Relaxed surfaces of PtMg15Hf16N32 (P-4m2)

Miller indices refer to the conventional cell with roughly a = 8.8 Å, c = 9.2 Å. A slab's termination, or an adsorbate's site, needn't be the most stable one. Unless it was free, the lattice is the bulk crystal's, which may come from another functional.

A (001) slab (32 Hf, 30 Mg, 64 N and 2 Pt atoms), relaxed in r2SCAN with the first 64 atoms held:
128
Lattice="8.7937 0 0 0 8.7937 0 0 0 31.5256" pbc="T T F"
N 0 0 12.009
Mg 2.204 0 12.249
N 4.397 0 12.164
Mg 6.59 0 12.249
N 0 4.397 12.191
N 4.397 4.397 12.168
Hf 0 2.151 12.261
Hf 4.397 2.193 12.276
Mg 2.186 4.397 12.3
Mg 6.607 4.397 12.3
Hf 0 6.643 12.261
Hf 4.397 6.601 12.276
N 2.192 2.185 12.401
N 6.602 2.185 12.401
N 2.192 6.609 12.401
N 6.602 6.609 12.401
N 0 2.203 14.53
N 4.397 2.193 14.5
N 0 6.591 14.53
N 4.397 6.601 14.5
Pt 0 0 14.607
Mg 4.397 0 14.603
Hf 2.189 2.189 14.607
Hf 6.604 2.189 14.607
Mg 0 4.397 14.61
Mg 4.397 4.397 14.607
Hf 2.189 6.604 14.607
Hf 6.604 6.604 14.607
N 2.203 0 14.684
N 6.591 0 14.684
N 2.193 4.397 14.714
N 6.601 4.397 14.714
N 2.185 2.192 16.812
N 6.609 2.192 16.812
N 2.185 6.602 16.812
N 6.609 6.602 16.812
Mg 4.397 2.186 16.914
Hf 2.193 4.397 16.937
Hf 6.601 4.397 16.937
Mg 4.397 6.607 16.914
Hf 2.151 0 16.953
N 4.397 0 17.023
Hf 6.643 0 16.953
Mg 0 2.204 16.964
N 0 4.397 17.049
N 4.397 4.397 17.045
Mg 0 6.59 16.964
N 0 0 17.204
N 2.219 0 19.144
N 6.575 0 19.144
N 2.201 4.397 19.142
N 6.593 4.397 19.142
Hf 4.397 0 19.238
Hf 0 0 19.263
Mg 2.201 2.201 19.263
Mg 6.593 2.201 19.263
Hf 0 4.397 19.288
Hf 4.397 4.397 19.263
Mg 2.201 6.593 19.263
Mg 6.593 6.593 19.263
N 0 2.219 19.381
N 4.397 2.201 19.383
N 0 6.575 19.381
N 4.397 6.593 19.383
N 2.203 2.203 7.565
N 6.591 2.203 7.565
N 2.203 6.591 7.565
N 6.591 6.591 7.565
N 0 0 7.742
Hf 2.203 0 7.689
Hf 6.59 0 7.689
Mg 0 2.206 7.676
Mg 4.397 2.205 7.686
Hf 2.195 4.397 7.722
Hf 6.598 4.397 7.722
Mg 0 6.588 7.676
Mg 4.397 6.588 7.686
N 4.397 0 7.785
N 0 4.397 7.807
N 4.397 4.397 7.813
N 2.205 0 9.782
N 6.589 0 9.782
N 2.199 4.397 9.819
N 6.595 4.397 9.819
Hf 0 0 9.913
Hf 4.397 0 9.948
Mg 2.197 2.198 9.89
Mg 6.597 2.198 9.89
Mg 2.197 6.596 9.89
Mg 6.597 6.596 9.89
Hf 0 4.397 9.984
Hf 4.397 4.397 9.971
N 0 2.208 10.077
N 4.397 2.196 10.098
N 0 6.586 10.077
N 4.397 6.598 10.098
N 0 0 21.337
N 4.397 0 21.462
N 0 4.397 21.489
N 4.397 4.397 21.463
Mg 2.195 0 21.63
Mg 6.599 0 21.63
Hf 0 2.142 21.573
Hf 4.397 2.193 21.595
Hf 4.397 6.6 21.595
Hf 0 6.651 21.573
Mg 2.182 4.397 21.677
Mg 6.612 4.397 21.677
N 2.186 2.179 21.76
N 6.608 2.179 21.76
N 2.186 6.615 21.76
N 6.608 6.615 21.76
Mg 4.397 0 23.84
N 0 2.191 23.829
N 4.397 2.184 23.76
N 0 6.602 23.829
N 4.397 6.609 23.76
Hf 2.177 2.181 23.859
Hf 6.617 2.181 23.859
Mg 0 4.397 23.881
Mg 4.397 4.397 23.855
Hf 2.177 6.612 23.859
Hf 6.617 6.612 23.859
Pt 0 0 24.029
N 2.211 0 23.983
N 6.583 0 23.983
N 2.195 4.397 23.971
N 6.598 4.397 23.971

A (001) slab (32 Hf, 30 Mg, 64 N and 2 Pt atoms), relaxed in r2SCAN with the first 64 atoms held:
128
Lattice="8.7937 0 0 0 8.7937 0 0 0 31.6856" pbc="T T F"
N 0 2.203 12.199
N 4.397 2.193 12.169
N 0 6.591 12.199
N 4.397 6.601 12.169
Pt 0 0 12.276
Mg 4.397 0 12.273
Hf 2.189 2.189 12.276
Hf 6.604 2.189 12.276
Mg 0 4.397 12.28
Mg 4.397 4.397 12.276
Hf 2.189 6.604 12.276
Hf 6.604 6.604 12.276
N 2.203 0 12.353
N 6.591 0 12.353
N 2.193 4.397 12.383
N 6.601 4.397 12.383
N 2.185 2.192 14.482
N 6.609 2.192 14.482
N 2.185 6.602 14.482
N 6.609 6.602 14.482
Hf 2.151 0 14.622
Hf 6.643 0 14.622
Mg 0 2.204 14.634
Mg 4.397 2.186 14.583
Hf 2.193 4.397 14.607
Hf 6.601 4.397 14.607
Mg 0 6.59 14.634
Mg 4.397 6.607 14.583
N 4.397 0 14.692
N 0 4.397 14.719
N 4.397 4.397 14.715
N 0 0 14.874
N 2.219 0 16.814
N 6.575 0 16.814
N 2.201 4.397 16.812
N 6.593 4.397 16.812
Hf 0 0 16.932
Hf 4.397 0 16.907
Mg 2.201 2.201 16.932
Mg 6.593 2.201 16.932
Hf 4.397 4.397 16.932
Mg 2.201 6.593 16.932
Mg 6.593 6.593 16.932
Hf 0 4.397 16.957
N 0 2.219 17.05
N 4.397 2.201 17.053
N 0 6.575 17.05
N 4.397 6.593 17.053
N 0 0 18.991
N 4.397 0 19.146
Mg 2.204 0 19.23
Mg 6.59 0 19.23
Hf 0 2.151 19.242
N 0 4.397 19.172
N 4.397 4.397 19.15
Hf 0 6.643 19.242
Hf 4.397 2.193 19.258
Mg 2.186 4.397 19.281
Mg 6.607 4.397 19.281
Hf 4.397 6.601 19.258
N 2.192 2.185 19.383
N 6.602 2.185 19.383
N 2.192 6.609 19.383
N 6.602 6.609 19.383
Hf 0 0 7.526
N 2.224 0 7.47
N 6.57 0 7.47
N 2.207 4.397 7.587
N 6.586 4.397 7.587
Hf 4.397 0 7.68
N 0 2.214 7.747
Mg 2.201 2.208 7.652
Mg 6.592 2.208 7.652
Hf 0 4.397 7.743
Hf 4.397 4.397 7.738
N 0 6.58 7.747
Mg 2.201 6.586 7.652
Mg 6.592 6.586 7.652
N 4.397 2.203 7.812
N 4.397 6.591 7.812
N 0 0 9.522
Mg 2.189 0 9.829
N 4.397 0 9.794
Mg 6.604 0 9.829
N 0 4.397 9.829
N 4.397 4.397 9.836
Hf 0 2.113 9.918
Mg 2.178 4.397 9.914
Mg 6.616 4.397 9.914
Hf 0 6.68 9.918
Hf 4.397 2.187 9.958
Hf 4.397 6.607 9.958
N 2.187 2.169 10.091
N 6.607 2.169 10.091
N 2.187 6.625 10.091
N 6.607 6.625 10.091
N 0 2.195 21.487
N 4.397 2.18 21.465
N 0 6.599 21.487
N 4.397 6.614 21.465
Hf 2.181 2.174 21.597
Hf 6.613 2.174 21.597
Mg 4.397 4.397 21.63
Hf 2.181 6.62 21.597
Hf 6.613 6.62 21.597
Pt 0 0 21.687
Mg 4.397 0 21.681
Mg 0 4.397 21.672
N 2.188 4.397 21.731
N 6.606 4.397 21.731
N 2.164 0 21.755
N 6.629 0 21.755
N 2.179 2.193 23.752
Mg 4.397 2.173 23.848
N 6.615 2.193 23.752
Hf 2.204 4.397 23.825
Hf 6.589 4.397 23.825
N 2.179 6.601 23.752
Mg 4.397 6.621 23.848
N 6.615 6.601 23.752
Hf 2.118 0 23.92
Hf 6.676 0 23.92
N 4.397 0 23.981
Mg 0 2.202 24.018
N 0 4.397 24.017
N 4.397 4.397 23.964
Mg 0 6.591 24.018
N 0 0 24.494

A (100) slab (32 Hf, 30 Mg, 64 N and 2 Pt atoms), relaxed in r2SCAN with the first 64 atoms held:
128
Lattice="8.7937 0 0 0 9.3119 0 0 0 30.4095" pbc="T T F"
Pt 0 0 11.897
Mg 4.397 0.003 11.897
Mg 2.204 2.358 11.897
N 4.397 2.442 11.897
Mg 6.59 2.358 11.897
N 0 2.597 11.897
Hf 0 4.656 11.897
Hf 4.397 4.681 11.897
N 2.219 4.774 11.897
N 6.575 4.774 11.897
N 0 6.715 11.897
N 4.397 6.896 11.897
Hf 2.151 6.966 11.897
Hf 6.643 6.966 11.897
N 2.203 9.235 11.897
N 6.591 9.235 11.897
Hf 0 2.346 14.047
Hf 2.189 0 14.086
Hf 6.604 0 14.086
N 0 0.077 14.1
N 4.397 0.107 14.089
N 2.192 2.205 14.081
N 6.602 2.205 14.081
Hf 4.397 2.33 14.09
N 0 4.538 14.116
N 4.397 4.536 14.097
Mg 2.201 4.656 14.098
Mg 6.593 4.656 14.098
Mg 0 6.954 14.1
Mg 4.397 7.005 14.083
N 2.185 7.107 14.089
N 6.609 7.107 14.089
Mg 4.397 0 16.294
Mg 2.186 2.307 16.294
Mg 6.607 2.307 16.294
N 0 2.416 16.294
N 4.397 2.438 16.294
Hf 0 4.631 16.294
Hf 4.397 4.656 16.294
N 2.201 4.776 16.294
N 6.593 4.776 16.294
N 0 6.869 16.294
N 4.397 6.874 16.294
Hf 2.193 6.982 16.294
Hf 6.601 6.982 16.294
N 2.193 9.205 16.294
N 6.601 9.205 16.294
Mg 0 9.309 16.294
Hf 2.189 0 18.501
Hf 6.604 0 18.501
N 0 0.077 18.487
N 4.397 0.107 18.498
N 2.192 2.205 18.506
N 6.602 2.205 18.506
Hf 0 2.346 18.54
Hf 4.397 2.33 18.498
N 0 4.538 18.472
N 4.397 4.536 18.49
Mg 2.201 4.656 18.49
Mg 6.593 4.656 18.49
Mg 0 6.954 18.487
Mg 4.397 7.005 18.504
N 2.185 7.107 18.499
N 6.609 7.107 18.499
Mg 0 0.009 7.472
Mg 2.194 2.312 7.51
Mg 6.599 2.312 7.51
N 4.397 2.474 7.547
N 2.199 4.771 7.491
N 6.595 4.771 7.491
N 0 6.865 7.474
N 4.397 6.875 7.497
N 2.195 9.167 7.543
N 6.599 9.167 7.543
Mg 4.397 9.299 7.508
N 0 2.449 7.554
Hf 0 4.612 7.591
Hf 4.397 4.63 7.597
Hf 2.192 7.005 7.595
Hf 6.601 7.005 7.595
Hf 2.19 0.033 9.681
Hf 6.603 0.033 9.681
N 0 0.078 9.713
N 4.397 0.11 9.727
N 2.192 2.201 9.736
N 6.602 2.201 9.736
Hf 0 2.306 9.724
Hf 4.397 2.291 9.682
N 0 4.561 9.652
Mg 2.2 4.639 9.698
N 4.397 4.564 9.674
Mg 6.594 4.639 9.698
Mg 0 6.981 9.695
Mg 4.397 7.017 9.713
N 2.183 7.077 9.681
N 6.61 7.077 9.681
Mg 2.204 2.389 20.689
N 4.397 2.416 20.712
Mg 6.59 2.389 20.689
N 0 2.591 20.709
Hf 0 4.679 20.721
Hf 4.397 4.724 20.716
N 2.217 4.77 20.67
N 6.577 4.77 20.67
N 0 6.714 20.659
Hf 2.143 6.934 20.713
N 4.397 6.894 20.665
Hf 6.651 6.934 20.713
Pt 0 9.301 20.715
N 2.186 9.257 20.716
Mg 4.397 9.28 20.682
N 6.607 9.257 20.716
Hf 0 2.381 22.75
Hf 4.397 2.357 22.781
N 2.189 7.128 22.841
N 6.605 7.128 22.841
Hf 2.192 9.289 22.784
Hf 6.602 9.289 22.784
N 0 0.058 22.945
N 4.397 0.092 22.883
N 2.193 2.194 22.878
N 6.601 2.194 22.878
N 0 4.51 22.9
N 4.397 4.499 22.858
Mg 2.203 4.68 22.9
Mg 6.591 4.68 22.9
Mg 0 6.948 22.902
Mg 4.397 7.021 22.861
